Relaxed point defects in ZrSn3O8 (P2/m)

Each is one defect in a periodic cell, named by the atoms that it adds and removes. Nearby atoms may have rearranged, and its site needn't be the most stable one. Unless it was free, the lattice is the bulk crystal's, which may come from another functional.

One O vacancy (O47Sn18Zr6, charge +2), loosely relaxed in r2SCAN:
71
Lattice="0.014 0 9.5896 0 9.6316 0 -9.5813 0 4.764" pbc="T T T"
O -0.965 1.6 0.902
O -0.966 8.037 0.901
O -0.905 4.819 0.99
Sn -2.423 1.605 2.367
Sn -2.433 4.818 2.376
Sn -2.422 8.031 2.368
O -6.339 0.002 3.217
O -1.481 0.002 3.265
O -6.23 3.17 3.322
O -1.512 3.202 3.304
O -1.511 6.434 3.304
O -6.23 6.468 3.324
O -3.819 1.553 3.925
O -3.852 4.819 3.875
O -3.818 8.084 3.927
Sn -4.958 0.003 4.604
Zr -9.542 0.003 4.791
Zr -0.017 0.002 4.756
Zr -9.521 3.226 4.82
Sn -4.775 3.204 4.791
Zr -0.019 3.229 4.773
Zr -9.521 6.409 4.821
Sn -4.774 6.433 4.793
Zr -0.018 6.41 4.773
O -1.023 1.586 5.733
O -5.686 4.819 5.719
O -0.977 4.819 5.716
O -1.024 8.052 5.734
O -5.631 1.547 5.757
O -5.63 8.089 5.759
O -8.058 0.002 6.233
O -8.025 3.192 6.253
O -3.334 3.191 6.277
O -8.025 6.445 6.252
O -3.331 6.445 6.279
Sn -7.132 1.603 7.212
Sn -7.125 4.819 7.195
Sn -2.436 4.816 7.17
Sn -7.131 8.033 7.212
Sn -2.288 1.752 7.308
Sn -2.289 7.888 7.307
O -1.581 0.004 8.026
O -6.232 0.002 8.134
O -6.213 3.211 8.118
O -6.212 6.425 8.118
O -1.43 3.314 8.159
O -1.431 6.322 8.158
O -8.649 1.614 8.618
O -3.853 1.586 8.597
O -8.656 4.818 8.59
O -8.648 8.021 8.617
O -3.853 8.049 8.597
O -3.855 4.818 8.655
Sn -4.786 0.002 9.586
Sn -4.785 3.219 9.583
Sn -4.786 6.417 9.583
O -5.715 1.612 10.479
O -5.707 4.818 10.515
O -5.715 8.026 10.48
O -8.119 0.003 10.992
O -8.105 3.249 11.031
O -3.349 3.202 11.043
O -8.105 6.388 11.031
O -3.349 6.435 11.043
O -3.368 0.002 11.055
Sn -7.214 1.632 11.897
Sn -7.214 8.004 11.897
Sn -7.124 4.819 11.997
O -8.668 1.602 13.367
O -8.67 8.033 13.366
O -8.565 4.818 13.461

One O vacancy (O47Sn18Zr6, charge +1, atomic moments summing to 0.6 μB), loosely relaxed in r2SCAN:
71
Lattice="0.014 0 9.5896 0 9.6316 0 -9.5813 0 4.764" pbc="T T T"
O -0.953 1.603 0.925
O -0.937 4.819 0.949
O -0.953 8.034 0.925
Sn -2.418 1.606 2.375
Sn -2.43 4.818 2.375
Sn -2.418 8.03 2.375
O -6.274 0.002 3.283
O -1.477 0.002 3.281
O -6.232 3.189 3.324
O -1.498 3.211 3.303
O -6.232 6.448 3.325
O -1.497 6.424 3.303
O -3.821 1.584 3.905
O -3.86 4.818 3.857
O -3.819 8.053 3.907
Sn -4.86 0.003 4.703
Zr -9.553 0.002 4.785
Zr 0.006 0.003 4.769
Zr -9.558 3.216 4.784
Sn -4.779 3.213 4.787
Zr -0.008 3.22 4.786
Zr -9.558 6.419 4.784
Sn -4.779 6.424 4.788
Zr -0.008 6.418 4.786
O -5.658 1.581 5.749
O -0.981 1.587 5.715
O -5.707 4.818 5.708
O -0.953 4.82 5.731
O -0.981 8.051 5.716
O -5.656 8.056 5.751
O -8.062 0.002 6.241
O -8.056 3.202 6.241
O -8.055 6.435 6.24
O -3.343 3.217 6.259
O -3.341 6.42 6.258
Sn -7.139 1.608 7.198
Sn -2.38 1.652 7.216
Sn -7.143 4.819 7.183
Sn -2.421 4.817 7.182
Sn -7.139 8.028 7.198
Sn -2.381 7.987 7.217
O -6.236 0.002 8.13
O -1.515 0.003 8.082
O -6.22 3.217 8.115
O -1.471 3.23 8.117
O -6.22 6.418 8.116
O -1.472 6.407 8.116
O -8.633 1.617 8.614
O -3.871 1.592 8.626
O -8.647 4.818 8.6
O -8.633 8.019 8.613
O -3.872 8.043 8.627
O -3.849 4.819 8.664
Sn -4.792 0.003 9.592
Sn -4.786 3.215 9.581
Sn -4.787 6.421 9.582
O -5.715 1.611 10.499
O -5.707 4.818 10.513
O -5.715 8.026 10.499
O -8.091 0.002 11.019
O -8.092 3.23 11.04
O -3.345 3.204 11.044
O -8.091 6.407 11.039
O -3.346 6.433 11.046
O -3.359 0.002 11.059
Sn -7.181 1.619 11.939
Sn -7.181 8.018 11.939
Sn -7.135 4.819 11.988
O -8.64 1.602 13.392
O -8.605 4.818 13.427
O -8.641 8.034 13.391

One Zr vacancy (O48Sn18Zr5, charge -4), loosely relaxed in r2SCAN:
71
Lattice="0.014 0 9.5896 0 9.6316 0 -9.5813 0 4.764" pbc="T T T"
Zr 0.001 3.063 0
O -0.938 4.818 0.94
O -1.025 1.782 1.035
O -1.023 7.848 1.035
Sn -2.376 4.815 2.346
Sn -2.414 1.605 2.379
Sn -2.414 8.026 2.379
O -6.176 0 3.269
O -6.144 3.238 3.256
O -6.143 6.394 3.256
O -1.527 -0.001 3.373
O -1.54 3.234 3.395
O -1.54 6.397 3.395
O -3.846 1.602 3.85
O -3.803 4.815 3.883
O -3.845 8.03 3.85
Sn -4.798 0 4.768
Zr 0.008 0 4.795
Sn -4.753 3.215 4.758
Zr 0.008 3.21 4.795
Sn -4.753 6.417 4.758
Zr -9.578 6.568 4.762
O -5.691 1.631 5.684
O -0.93 1.615 5.731
O -5.683 4.816 5.705
O -5.691 8 5.684
O -0.93 8.018 5.731
O -0.916 4.816 5.767
O -3.383 0 6.221
O -8.009 0 6.272
O -8.051 3.226 6.257
O -3.336 3.198 6.251
O -8.05 6.406 6.256
O -3.336 6.433 6.251
Sn -7.18 1.579 7.131
Sn -7.179 8.052 7.131
Sn -2.386 1.579 7.223
Sn -7.15 4.816 7.165
Sn -2.415 4.815 7.189
Sn -2.385 8.053 7.223
O -6.182 0 8.134
O -1.556 0 8.082
O -6.229 3.198 8.103
O -1.515 3.225 8.097
O -6.229 6.433 8.103
O -1.515 6.406 8.098
O -8.635 1.614 8.623
O -8.649 4.816 8.587
O -3.882 4.816 8.649
O -8.635 8.017 8.623
O -3.874 1.631 8.67
O -3.874 8 8.67
Sn -4.767 0 9.586
Sn -4.813 3.215 9.596
Zr -9.573 6.422 9.559
Sn -4.812 6.417 9.596
O -5.72 1.602 10.504
O -5.762 4.816 10.471
O -5.72 8.03 10.504
O -8.039 0 10.981
O -8.025 3.234 10.959
O -8.025 6.398 10.959
O -3.389 -0.001 11.085
O -3.422 3.237 11.099
O -3.42 6.394 11.098
Sn -7.152 1.606 11.976
Sn -7.19 4.817 12.008
Sn -7.152 8.026 11.976
O -8.54 1.783 13.32
O -8.541 7.85 13.319
O -8.627 4.814 13.413

One Zr vacancy (O48Sn18Zr5, charge -3, atomic moments summing to 0.8 μB), loosely relaxed in r2SCAN:
71
Lattice="0.014 0 9.5896 0 9.6316 0 -9.5813 0 4.764" pbc="T T T"
Zr 0.001 6.543 0
O -0.941 4.816 0.942
O -1.022 1.777 1.03
O -1.024 7.85 1.032
Sn -2.383 4.815 2.35
Sn -2.427 1.602 2.386
Sn -2.428 8.028 2.387
O -6.181 0 3.276
O -6.156 3.231 3.263
O -6.154 6.401 3.262
O -1.532 3.226 3.38
O -1.533 6.405 3.382
O -1.526 9.63 3.365
O -3.85 1.601 3.859
O -3.811 4.815 3.879
O -3.851 8.031 3.859
Sn -4.794 0.001 4.777
Zr 0.008 0 4.795
Zr -9.58 3.089 4.765
Sn -4.76 3.215 4.763
Zr 0.007 3.21 4.794
Sn -4.76 6.416 4.763
O -5.701 1.623 5.688
O -0.927 1.61 5.74
O -5.689 4.816 5.704
O -5.701 8.01 5.687
O -0.928 8.024 5.74
O -0.921 4.815 5.758
O -3.369 -0.001 6.232
O -3.339 6.432 6.25
O -8.041 0.001 6.261
O -8.057 3.225 6.258
O -3.338 3.199 6.251
O -8.056 6.408 6.257
Sn -7.176 1.589 7.138
Sn -7.176 8.045 7.138
Sn -2.389 1.587 7.216
Sn -7.149 4.816 7.168
Sn -2.416 4.817 7.187
Sn -2.389 8.043 7.216
O -6.196 0.001 8.121
O -1.524 -0.001 8.094
O -6.227 3.2 8.104
O -1.51 3.224 8.097
O -6.227 6.433 8.104
O -1.509 6.407 8.096
O -8.637 1.608 8.614
O -8.644 4.816 8.596
O -8.638 8.023 8.614
O -3.864 1.622 8.667
O -3.876 4.816 8.65
O -3.864 8.009 8.666
Sn -4.77 -0.001 9.577
Sn -4.805 3.215 9.591
Zr -9.573 6.422 9.56
Sn -4.805 6.417 9.591
O -5.714 1.6 10.495
O -5.754 4.816 10.475
O -5.715 8.031 10.495
O -8.039 0.001 10.989
O -8.032 3.226 10.973
O -8.032 6.405 10.973
O -3.384 -0.001 11.078
O -3.41 3.23 11.092
O -3.41 6.4 11.092
Sn -7.138 1.603 11.967
Sn -7.182 4.816 12.004
Sn -7.139 8.029 11.968
O -8.542 1.779 13.324
O -8.542 7.852 13.323
O -8.625 4.815 13.412

One Sn vacancy (O48Sn17Zr6, charge -4), loosely relaxed in r2SCAN:
71
Lattice="0.014 0 9.5896 0 9.6316 0 -9.5813 0 4.764" pbc="T T T"
O -0.971 1.608 0.927
O -1.023 4.859 0.892
O -1.023 7.986 0.89
Sn -2.433 1.606 2.35
Sn -2.445 4.812 2.365
Sn -2.446 8.03 2.363
O -6.241 3.231 3.307
O -1.493 3.227 3.271
O -6.252 6.423 3.34
O -1.523 6.422 3.312
O -6.241 9.614 3.307
O -1.493 9.616 3.269
O -3.818 1.605 3.824
O -3.865 4.796 3.858
O -3.864 8.048 3.857
Zr -9.514 0.004 4.826
Sn -4.823 0.034 4.832
Zr -9.513 3.209 4.826
Sn -4.822 3.177 4.832
Zr -9.532 6.422 4.808
Sn -4.769 6.422 4.783
Zr -0.038 6.423 4.817
O -5.705 1.606 5.636
O -0.953 1.607 5.739
O -5.686 4.84 5.703
O -0.95 4.8 5.733
O -5.687 8.004 5.702
O -0.95 8.045 5.732
O -8.192 3.478 6.159
O -3.318 6.421 6.247
O -8.194 9.367 6.162
O -3.333 3.224 6.266
O -8.059 6.424 6.254
O -3.332 9.62 6.266
Sn -2.39 1.606 7.19
Sn -7.129 4.771 7.204
Sn -2.374 4.811 7.198
Sn -2.375 8.031 7.198
Sn -7.128 8.075 7.206
O -1.476 3.213 8.114
O -6.209 6.422 8.119
O -1.443 6.421 8.086
O -1.477 9.63 8.113
O -6.206 3.345 8.191
O -6.201 9.502 8.185
O -8.737 1.607 8.623
O -8.655 4.867 8.632
O -8.653 7.978 8.633
O -3.807 1.606 8.682
O -3.786 4.846 8.695
O -3.784 7.997 8.696
Zr -9.508 0.046 9.472
Sn -4.808 0.001 9.537
Zr -9.507 3.168 9.472
Sn -4.808 3.21 9.537
Sn -4.782 6.422 9.57
O -5.662 1.606 10.556
O -5.658 4.843 10.568
O -5.66 8.001 10.567
O -8.054 0.004 11.019
O -8.054 3.21 11.019
O -3.355 3.216 11.02
O -8.056 6.423 11.013
O -3.354 9.628 11.02
O -3.38 6.421 11.081
Sn -7.132 1.607 11.975
Sn -7.149 4.82 11.965
Sn -7.149 8.026 11.965
O -8.669 4.844 13.329
O -8.668 8 13.33
O -8.623 1.606 13.379

One Sn vacancy (O48Sn17Zr6, charge -3, atomic moments summing to 0.8 μB), loosely relaxed in r2SCAN:
71
Lattice="0.014 0 9.5896 0 9.6316 0 -9.5813 0 4.764" pbc="T T T"
O -0.974 1.607 0.93
O -1.019 4.854 0.893
O -1.021 7.991 0.892
Sn -2.429 1.607 2.364
Sn -2.435 4.817 2.364
Sn -2.438 8.028 2.363
O -6.235 3.217 3.323
O -1.501 3.224 3.284
O -6.238 6.422 3.333
O -1.513 6.423 3.31
O -6.235 9.63 3.325
O -1.503 9.62 3.283
O -3.84 1.607 3.848
O -3.859 4.806 3.854
O -3.86 8.04 3.855
Zr -9.519 0.002 4.827
Sn -4.799 0.01 4.821
Zr -9.518 3.21 4.827
Sn -4.798 3.205 4.819
Zr -9.548 6.423 4.793
Sn -4.767 6.423 4.785
Zr -0.032 6.423 4.823
O -5.736 1.609 5.662
O -0.946 1.608 5.742
O -5.684 4.834 5.709
O -0.949 4.802 5.732
O -5.686 8.011 5.708
O -0.95 8.043 5.733
O -8.179 3.458 6.16
O -8.064 6.423 6.239
O -3.323 6.421 6.249
O -8.184 9.384 6.162
O -3.343 0.002 6.269
O -3.344 3.211 6.269
Sn -2.371 1.606 7.195
Sn -7.148 4.786 7.185
Sn -2.376 4.81 7.194
Sn -2.377 8.033 7.193
Sn -7.146 8.06 7.189
O -1.481 3.216 8.117
O -6.211 6.421 8.108
O -1.455 6.421 8.087
O -1.482 9.627 8.116
O -6.206 3.322 8.174
O -6.198 9.524 8.165
O -8.728 1.606 8.631
O -8.635 4.86 8.635
O -8.636 7.984 8.636
O -3.82 1.605 8.666
O -3.8 4.837 8.685
O -3.799 8.005 8.685
Zr -9.509 0.044 9.476
Sn -4.788 0.002 9.548
Zr -9.507 3.169 9.475
Sn -4.784 3.207 9.55
Sn -4.783 6.422 9.564
O -5.667 1.606 10.543
O -5.679 4.827 10.54
O -5.675 8.014 10.546
O -8.046 0.001 11.02
O -3.357 0.001 11.035
O -8.047 3.212 11.02
O -3.357 3.213 11.036
O -8.051 6.423 11.017
O -3.386 6.42 11.077
Sn -7.141 1.607 11.966
Sn -7.151 4.819 11.971
Sn -7.149 8.026 11.971
O -8.665 4.841 13.334
O -8.664 8.003 13.334
O -8.625 1.605 13.379

One interstitial Zr atom (O48Sn18Zr7, charge +4), loosely relaxed in r2SCAN:
73
Lattice="0.014 0 9.5896 0 9.6316 0 -9.5813 0 4.764" pbc="T T T"
Zr -0.026 3.239 0.047
Zr -0.027 6.415 0.047
O -0.786 1.393 1.017
O -0.899 4.826 1.01
O -0.784 8.259 1.018
Sn -2.588 1.671 2.365
Sn -2.398 4.827 2.41
Sn -2.589 7.981 2.366
O -1.488 3.161 3.265
O -6.224 3.273 3.324
O -6.224 6.379 3.325
O -1.489 6.492 3.267
O -6.282 0.01 3.372
O -1.682 0.009 3.499
O -3.955 1.635 3.815
O -3.836 4.826 3.844
O -3.957 8.017 3.815
Sn -4.785 0.012 4.778
Sn -4.786 3.258 4.779
Sn -4.787 6.394 4.779
Zr -0.2 0.009 5.373
O -5.616 1.635 5.742
O -5.738 4.826 5.715
O -0.899 4.826 5.715
O -5.615 8.019 5.742
O -0.994 1.764 5.797
O -0.995 7.887 5.798
O -7.891 0.01 6.061
O -3.29 0.009 6.186
O -3.35 3.273 6.237
O -3.352 6.378 6.236
O -8.084 3.161 6.294
O -8.085 6.493 6.294
Sn -7.176 4.827 7.15
Zr -9.575 0.01 7.164
Sn -6.983 1.672 7.191
Sn -2.527 1.677 7.169
Sn -2.376 4.827 7.198
Sn -6.982 7.981 7.192
Sn -2.527 7.972 7.169
O -1.386 0.008 7.845
O -6.26 0.011 8.135
O -1.529 3.193 8.188
O -6.284 3.256 8.194
O -6.282 6.397 8.193
O -1.529 6.458 8.19
O -8.79 1.392 8.545
O -8.674 4.826 8.55
O -8.79 8.259 8.546
O -3.9 1.604 8.639
O -3.88 4.826 8.611
O -3.899 8.049 8.64
Zr -9.548 3.239 9.513
Zr -9.548 6.412 9.513
Sn -4.781 0.01 9.576
Sn -4.781 3.254 9.575
Sn -4.78 6.399 9.575
O -5.661 1.604 10.51
O -5.681 4.827 10.539
O -5.663 8.048 10.509
O -3.301 0.01 11.014
O -8.031 3.194 10.962
O -3.276 3.256 10.956
O -3.277 6.397 10.956
O -8.032 6.458 10.962
O -8.172 0.011 11.301
Sn -7.034 1.678 11.981
Sn -7.185 4.827 11.952
Sn -7.034 7.973 11.981
O -8.567 1.761 13.354
O -8.662 4.825 13.435
O -8.567 7.89 13.352
Zr -9.365 0.009 13.785

One interstitial Sn atom (O48Sn19Zr6, charge +4), loosely relaxed in r2SCAN:
73
Lattice="0.014 0 9.5896 0 9.6316 0 -9.5813 0 4.764" pbc="T T T"
Zr -0.02 3.238 0.053
Zr -0.018 6.413 0.051
O -0.8 1.389 1.048
O -0.901 4.827 1.008
O -0.799 8.269 1.046
Sn 0.003 0.012 2.398
Sn -2.583 1.671 2.359
Sn -2.401 4.828 2.41
Sn -2.583 7.984 2.358
O -1.489 3.165 3.27
O -6.228 3.273 3.325
O -6.228 6.382 3.326
O -1.491 6.491 3.27
O -6.285 0.012 3.376
O -1.658 0.014 3.464
O -3.942 1.633 3.823
O -3.839 4.827 3.846
O -3.943 8.023 3.823
Sn -4.787 0.013 4.781
Sn -4.787 3.256 4.78
Sn -4.787 6.399 4.78
Zr -0.168 0.01 5.341
O -5.632 1.633 5.737
O -5.734 4.828 5.715
O -0.898 4.827 5.712
O -5.632 8.023 5.737
O -0.982 1.748 5.791
O -0.983 7.905 5.792
O -7.917 0.013 6.095
O -3.289 0.011 6.184
O -3.346 3.272 6.236
O -3.346 6.382 6.235
O -8.083 3.166 6.289
O -8.085 6.491 6.29
Sn -7.173 4.83 7.15
Sn -6.992 1.67 7.202
Sn -2.52 1.677 7.167
Sn -2.376 4.828 7.204
Sn -6.992 7.984 7.202
Sn -2.521 7.977 7.167
O -1.4 0.011 7.867
O -6.241 0.011 8.128
O -1.52 3.193 8.187
O -6.281 3.258 8.189
O -6.279 6.398 8.19
O -1.523 6.463 8.189
O -8.773 1.389 8.511
O -8.775 8.269 8.514
O -3.892 1.607 8.642
O -8.673 4.827 8.552
O -3.876 4.826 8.614
O -3.894 8.047 8.642
Zr -9.555 3.239 9.508
Zr -9.557 6.413 9.508
Sn -4.78 0.013 9.574
Sn -4.781 3.253 9.575
Sn -4.78 6.4 9.575
O -5.668 1.607 10.508
O -5.683 4.828 10.536
O -5.667 8.047 10.508
O -3.319 0.011 11.022
O -8.039 3.193 10.961
O -3.28 3.257 10.961
O -3.28 6.397 10.96
O -8.039 6.462 10.961
O -8.159 0.012 11.283
Sn -7.184 4.828 11.946
Sn -7.039 1.679 11.983
Sn -7.038 7.976 11.983
O -8.577 1.748 13.36
O -8.662 4.827 13.437
O -8.576 7.904 13.356
Zr -9.392 0.008 13.81

One interstitial Sn atom (O48Sn19Zr6, charge +2), loosely relaxed in r2SCAN:
73
Lattice="0.014 0 9.5896 0 9.6316 0 -9.5813 0 4.764" pbc="T T T"
Zr -0.075 6.408 0.058
O -0.913 1.593 0.778
O -0.879 4.747 1.047
O -0.88 8.073 1.045
Sn -2.503 1.601 1.94
Sn -2.433 4.812 2.405
Sn -2.433 8.014 2.407
O -6.223 6.405 3.344
O -1.605 0.181 3.417
O -1.604 2.997 3.413
O -6.349 3.225 3.359
O -1.552 6.411 3.372
O -6.35 9.587 3.358
O -4.044 1.593 3.67
O -3.881 4.757 3.859
O -3.884 8.064 3.857
Sn -2.387 1.589 4.778
Zr -9.443 3.251 4.751
Sn -4.958 3.255 4.797
Sn -4.745 6.41 4.763
Zr -9.443 9.567 4.75
Sn -4.962 9.562 4.799
Zr -0.101 6.41 4.867
O -5.707 1.595 5.74
O -0.923 4.704 5.709
O -0.918 8.115 5.716
O -5.661 4.851 5.793
O -5.662 7.966 5.794
O -0.747 1.595 5.896
O -3.22 0.178 6.124
O -3.217 3.014 6.12
O -3.234 6.413 6.147
O -8.028 3.211 6.234
O -8.073 6.41 6.203
O -8.024 9.61 6.231
Sn -7.147 1.593 7.175
Sn -7.153 4.847 7.179
Sn -2.411 4.804 7.152
Sn -7.153 7.969 7.18
Sn -2.412 8.016 7.154
Sn -2.282 1.598 7.624
O -1.501 6.409 8.105
O -6.337 3.204 8.173
O -1.465 3.315 8.202
O -6.26 6.407 8.155
O -1.466 9.508 8.199
O -6.336 9.61 8.171
O -3.932 4.776 8.531
O -3.929 8.045 8.533
O -8.661 1.592 8.552
O -8.677 4.879 8.561
O -8.679 7.938 8.559
O -3.904 1.594 8.762
Zr -9.33 3.274 9.522
Sn -4.746 6.411 9.541
Zr -9.327 9.543 9.523
Sn -4.88 3.243 9.578
Sn -4.881 9.575 9.579
O -5.696 4.847 10.53
O -5.697 7.971 10.531
O -5.684 1.593 10.564
O -3.343 3.299 10.946
O -3.343 9.531 10.948
O -8.006 3.22 11.005
O -8.113 6.409 11.019
O -3.272 6.414 10.983
O -8.002 9.6 11.003
Sn -7.136 1.593 11.975
Sn -7.147 4.853 11.973
Sn -7.147 7.961 11.974
O -8.641 1.593 13.339
O -8.641 4.863 13.388
O -8.645 7.953 13.386

One interstitial Sn atom (O48Sn19Zr6, charge +3, atomic moments summing to 0.9 μB), loosely relaxed in r2SCAN:
73
Lattice="0.014 0 9.5896 0 9.6316 0 -9.5813 0 4.764" pbc="T T T"
Zr -0.076 6.409 0.063
O -0.92 1.593 0.767
O -0.888 4.742 1.05
O -0.888 8.078 1.049
Sn -2.494 1.597 1.938
Sn -2.44 4.81 2.403
Sn -2.44 8.013 2.404
O -6.217 6.406 3.346
O -1.611 0.192 3.406
O -1.609 2.992 3.406
O -6.344 3.226 3.359
O -1.566 6.41 3.373
O -6.344 9.59 3.359
O -4.044 1.594 3.686
O -3.881 4.752 3.864
O -3.882 8.068 3.863
Zr -9.439 3.251 4.748
Zr -9.439 9.567 4.748
Sn -2.383 1.592 4.771
Sn -4.96 3.252 4.799
Sn -4.743 6.41 4.765
Sn -4.961 9.565 4.8
Zr -0.107 6.41 4.871
O -5.704 1.594 5.739
O -0.929 4.697 5.709
O -0.927 8.124 5.711
O -5.652 4.846 5.794
O -5.653 7.972 5.795
O -0.763 1.595 5.9
O -3.22 0.186 6.118
O -3.219 3.006 6.115
O -3.235 6.411 6.148
O -8.02 3.209 6.23
O -8.066 6.41 6.202
O -8.018 9.611 6.23
Sn -7.147 1.594 7.177
Sn -7.152 4.848 7.18
Sn -2.41 4.804 7.153
Sn -7.151 7.968 7.181
Sn -2.41 8.015 7.154
Sn -2.288 1.595 7.618
O -6.254 6.407 8.15
O -1.503 6.409 8.103
O -6.335 3.203 8.172
O -1.474 3.305 8.192
O -1.474 9.514 8.191
O -6.337 9.614 8.172
O -3.927 4.772 8.534
O -3.926 8.048 8.535
O -8.666 1.593 8.554
O -8.679 4.886 8.561
O -8.68 7.933 8.56
O -3.901 1.593 8.763
Zr -9.318 3.279 9.522
Sn -4.749 6.411 9.539
Zr -9.317 9.54 9.522
Sn -4.881 3.241 9.579
Sn -4.881 9.576 9.58
O -5.693 4.846 10.528
O -5.694 7.973 10.529
O -5.68 1.593 10.563
O -7.998 3.218 11.007
O -3.349 3.288 10.956
O -8.112 6.409 11.023
O -3.278 6.412 10.984
O -3.349 9.537 10.957
O -7.995 9.6 11.007
Sn -7.132 1.594 11.977
Sn -7.145 4.855 11.974
Sn -7.144 7.96 11.976
O -8.64 1.593 13.338
O -8.645 4.866 13.388
O -8.646 7.952 13.387

O in place of one Zr atom (O49Sn18Zr5, charge -2), loosely relaxed in r2SCAN:
72
Lattice="0.014 0 9.5896 0 9.6316 0 -9.5813 0 4.764" pbc="T T T"
Zr -0.109 6.436 0.082
O -1.002 1.734 1.031
O -0.98 4.819 0.969
O -1.042 7.795 1.051
Sn -2.42 1.603 2.364
Sn -2.435 4.822 2.386
Sn -2.441 8.036 2.392
O -6.146 3.257 3.233
O -6.175 0.038 3.26
O -6.213 6.444 3.297
O -1.542 3.242 3.371
O -1.562 6.403 3.409
O -1.542 9.629 3.369
O -3.855 1.61 3.847
O -3.845 4.831 3.887
O -3.88 8.026 3.852
O -8.68 9.355 4.731
Sn -4.786 0.007 4.761
Sn -4.772 3.215 4.752
Sn -4.778 6.421 4.782
Zr -0.027 6.425 4.8
Zr -0.02 9.628 4.802
O -5.751 1.616 5.655
O -0.914 1.63 5.714
O -5.708 4.81 5.699
O -5.715 8.013 5.697
O -0.959 8.029 5.707
O -0.917 4.799 5.751
O -8.042 9.503 6.123
O -3.394 0.014 6.223
O -3.352 3.195 6.241
O -8.084 3.203 6.257
O -8.068 6.377 6.256
O -3.343 6.439 6.257
Sn -7.162 1.614 7.126
Sn -2.381 1.586 7.211
Sn -7.159 4.788 7.159
Sn -2.426 4.818 7.168
Sn -7.141 7.946 7.18
Sn -2.405 8.066 7.208
O -6.275 9.622 8.04
O -6.23 3.201 8.098
O -1.549 3.239 8.109
O -6.209 6.381 8.104
O -1.475 6.43 8.075
O -1.528 9.63 8.055
O -8.636 1.568 8.551
O -3.905 1.629 8.633
O -8.635 4.852 8.603
O -8.623 8.02 8.602
O -3.908 8.013 8.634
O -3.865 4.823 8.659
Sn -4.776 0.012 9.541
Zr -9.567 3.211 9.524
Zr -0.027 3.06 9.576
Sn -4.815 3.228 9.593
Sn -4.792 6.415 9.594
O -5.756 1.592 10.442
O -5.749 8.046 10.439
O -5.779 4.846 10.476
O -8.013 3.27 10.914
O -8.084 9.62 11.045
O -3.426 3.234 11.088
O -3.435 6.409 11.108
O -8.138 6.501 11.126
O -3.407 9.63 11.066
Sn -7.146 1.647 11.937
Sn -7.207 4.835 12.012
Sn -7.096 8.072 11.968
O -8.562 1.901 13.24
O -8.638 4.85 13.435
O -8.36 8.091 13.714

O in place of one Zr atom (O49Sn18Zr5, charge -4), loosely relaxed in r2SCAN:
72
Lattice="0.014 0 9.5896 0 9.6316 0 -9.5813 0 4.764" pbc="T T T"
O -0.966 4.814 0.903
O -1.169 7.793 0.921
O -1.069 1.776 1.001
Sn -2.37 4.822 2.337
Sn -2.441 1.606 2.357
Sn -2.453 8.024 2.358
O -6.206 0.013 3.234
O -6.15 3.221 3.222
O -6.164 6.412 3.234
O -1.579 9.62 3.345
O -1.552 3.229 3.372
O -1.542 6.418 3.375
O -3.862 1.608 3.825
O -3.886 8.039 3.843
O -3.811 4.837 3.864
Sn -4.824 0.018 4.735
Sn -4.753 3.238 4.719
Sn -4.792 6.431 4.744
Zr -0.017 3.186 4.796
Zr -0.063 6.394 4.871
O -0.9 1.536 5.646
O -5.672 1.664 5.661
O -5.706 4.827 5.677
O -5.777 8.042 5.666
O -0.941 8.083 5.655
O -0.954 4.758 5.767
O -8.083 0.463 5.913
O -3.422 0 6.199
O -3.337 3.199 6.215
O -8.05 3.281 6.221
O -8.07 6.416 6.242
O -3.356 6.438 6.22
O -8.701 9.197 6.92
Sn -7.097 1.702 7.137
Sn -2.36 1.569 7.15
Sn -7.198 4.839 7.153
Sn -2.441 4.808 7.181
Sn -7.137 7.963 7.202
Sn -2.377 8.065 7.162
O -6.232 0.011 8.036
O -1.486 6.411 8.006
O -1.596 0.001 8.078
O -1.527 3.21 8.07
O -6.193 3.269 8.082
O -6.17 6.383 8.069
O -3.9 1.637 8.607
O -8.569 1.689 8.577
O -8.682 4.822 8.587
O -3.9 7.995 8.619
O -3.852 4.824 8.668
O -8.487 7.827 8.804
Zr -9.457 9.588 9.304
Sn -4.77 0.003 9.522
Zr 0.006 3.047 9.574
Sn -4.797 3.223 9.59
Sn -4.805 6.415 9.603
Zr -0.001 6.571 9.555
O -5.745 1.597 10.428
O -5.756 8.04 10.441
O -5.769 4.818 10.459
O -8.042 0.003 10.899
O -8.023 3.248 10.92
O -8.074 6.366 11.014
O -3.436 0.002 11.064
O -3.44 3.243 11.1
O -3.468 6.388 11.126
Sn -7.179 1.601 11.906
Sn -7.197 8.034 11.933
Sn -7.197 4.806 12.01
O -8.584 1.819 13.224
O -8.551 7.89 13.326
O -8.642 4.811 13.41
